Relaxed surfaces of Al3Hf11B16 (P-6m2)

Miller indices refer to the conventional cell with roughly a = 3.1 Å, c = 41.8 Å. A slab's termination, or an adsorbate's site, needn't be the most stable one. Unless it was free, the lattice is the bulk crystal's, which may come from another functional.

A (0001) slab with Hf beyond the crystal's formula (Al3B16Hf12), relaxed in r2SCAN:
31
Lattice="3.1356 0 0 -1.5678 2.7155 0 0 0 56.8319" pbc="T T F"
Hf 0 0 7.542
B 1.568 0.905 9.22
B 0 1.81 9.22
Hf 0 0 10.969
B 1.568 0.905 12.707
B 0 1.81 12.708
Hf 0 0 14.445
B 1.568 0.905 16.183
B 0 1.81 16.186
Hf 0 0 17.925
B 1.568 0.905 19.667
B 0 1.81 19.681
Hf 0 0 21.364
Al 1.568 0.905 23.718
Hf 0 0 26.074
Al 0 1.81 28.416
Hf 0 0 30.758
Al 1.568 0.905 33.114
Hf 0 0 35.468
B 1.568 0.905 37.165
B 0 1.81 37.151
Hf 0 0 38.907
B 1.568 0.905 40.649
B 0 1.81 40.646
Hf 0 0 42.387
B 1.568 0.905 44.125
B 0 1.81 44.124
Hf 0 0 45.863
B 1.568 0.905 47.612
B 0 1.81 47.612
Hf 0 0 49.29

A (0001) slab with B4Hf3 beyond the crystal's formula (Al3B20Hf14), relaxed in r2SCAN:
37
Lattice="3.1356 0 0 -1.5678 2.7155 0 0 0 63.7964" pbc="T T F"
Hf 0 0 7.54
B 1.568 0.905 9.217
B 0 1.81 9.217
Hf 0 0 10.964
B 1.568 0.905 12.705
B 0 1.81 12.705
Hf 0 0 14.451
B 1.568 0.905 16.184
B 0 1.81 16.185
Hf 0 0 17.917
B 1.568 0.905 19.664
B 0 1.81 19.666
Hf 0 0 21.409
B 1.568 0.905 23.149
B 0 1.81 23.162
Hf 0 0 24.845
Al 1.568 0.905 27.204
Hf 0 0 29.564
Al 0 1.81 31.898
Hf 0 0 34.232
Al 1.568 0.905 36.592
Hf 0 0 38.952
B 1.568 0.905 40.648
B 0 1.81 40.634
Hf 0 0 42.387
B 1.568 0.905 44.133
B 0 1.81 44.13
Hf 0 0 45.879
B 1.568 0.905 47.613
B 0 1.81 47.612
Hf 0 0 49.345
B 1.568 0.905 51.091
B 0 1.81 51.091
Hf 0 0 52.833
B 1.568 0.905 54.58
B 0 1.81 54.58
Hf 0 0 56.256

A (0001) slab with B8Hf5 beyond the crystal's formula (Al3B24Hf16), relaxed in r2SCAN:
43
Lattice="3.1356 0 0 -1.5678 2.7155 0 0 0 70.7464" pbc="T T F"
Hf 0 0 7.541
B 1.568 0.905 9.219
B 0 1.81 9.219
Hf 0 0 10.968
B 1.568 0.905 12.707
B 0 1.81 12.707
Hf 0 0 14.45
B 1.568 0.905 16.186
B 0 1.81 16.187
Hf 0 0 17.926
B 1.568 0.905 19.665
B 0 1.81 19.666
Hf 0 0 21.402
B 1.568 0.905 23.144
B 0 1.81 23.147
Hf 0 0 24.886
B 1.568 0.905 26.628
B 0 1.81 26.642
Hf 0 0 28.325
Al 1.568 0.905 30.679
Hf 0 0 33.037
Al 0 1.81 35.373
Hf 0 0 37.71
Al 1.568 0.905 40.067
Hf 0 0 42.422
B 1.568 0.905 44.119
B 0 1.81 44.105
Hf 0 0 45.86
B 1.568 0.905 47.602
B 0 1.81 47.6
Hf 0 0 49.344
B 1.568 0.905 51.081
B 0 1.81 51.08
Hf 0 0 52.82
B 1.568 0.905 54.56
B 0 1.81 54.56
Hf 0 0 56.296
B 1.568 0.905 58.039
B 0 1.81 58.039
Hf 0 0 59.779
B 1.568 0.905 61.527
B 0 1.81 61.528
Hf 0 0 63.205

A (0001) slab with Al2B16Hf9 beyond the crystal's formula (Al5B32Hf20), relaxed in r2SCAN:
57
Lattice="3.1356 0 0 -1.5678 2.7155 0 0 0 89.2994" pbc="T T F"
Al 1.568 0.905 7.535
Hf 0 0 9.838
B 1.568 0.905 11.531
B 0 1.81 11.521
Hf 0 0 13.271
B 1.568 0.905 15.015
B 0 1.81 15.014
Hf 0 0 16.761
B 1.568 0.905 18.498
B 0 1.81 18.498
Hf 0 0 20.237
B 1.568 0.905 21.978
B 0 1.81 21.978
Hf 0 0 23.719
B 1.568 0.905 25.46
B 0 1.81 25.461
Hf 0 0 27.201
B 1.568 0.905 28.94
B 0 1.81 28.941
Hf 0 0 30.676
B 1.568 0.905 32.42
B 0 1.81 32.423
Hf 0 0 34.164
B 1.568 0.905 35.904
B 0 1.81 35.919
Hf 0 0 37.601
Al 1.568 0.905 39.955
Hf 0 0 42.313
Al 0 1.81 44.65
Hf 0 0 46.986
Al 1.568 0.905 49.344
Hf 0 0 51.698
B 1.568 0.905 53.395
B 0 1.81 53.381
Hf 0 0 55.136
B 1.568 0.905 56.88
B 0 1.81 56.876
Hf 0 0 58.623
B 1.568 0.905 60.36
B 0 1.81 60.358
Hf 0 0 62.098
B 1.568 0.905 63.839
B 0 1.81 63.839
Hf 0 0 65.58
B 1.568 0.905 67.321
B 0 1.81 67.321
Hf 0 0 69.063
B 1.568 0.905 70.801
B 0 1.81 70.802
Hf 0 0 72.539
B 1.568 0.905 74.284
B 0 1.81 74.286
Hf 0 0 76.029
B 1.568 0.905 77.769
B 0 1.81 77.778
Hf 0 0 79.461
Al 1.568 0.905 81.765

A (0001) slab with Al beyond the crystal's formula (Al4B16Hf11), relaxed in r2SCAN:
31
Lattice="3.1356 0 0 -1.5678 2.7155 0 0 0 56.8319" pbc="T T F"
Al 0 1.81 7.534
Hf 0 0 9.834
Al 1.568 0.905 12.185
Hf 0 0 14.534
B 1.568 0.905 16.232
B 0 1.81 16.217
Hf 0 0 17.973
B 1.568 0.905 19.717
B 0 1.81 19.713
Hf 0 0 21.46
B 1.568 0.905 23.196
B 0 1.81 23.195
Hf 0 0 24.935
B 1.568 0.905 26.676
B 0 1.81 26.675
Hf 0 0 28.416
B 1.568 0.905 30.156
B 0 1.81 30.156
Hf 0 0 31.897
B 1.568 0.905 33.636
B 0 1.81 33.637
Hf 0 0 35.372
B 1.568 0.905 37.115
B 0 1.81 37.119
Hf 0 0 38.859
B 1.568 0.905 40.6
B 0 1.81 40.615
Hf 0 0 42.298
Al 1.568 0.905 44.647
Hf 0 0 46.998
Al 0 1.81 49.298
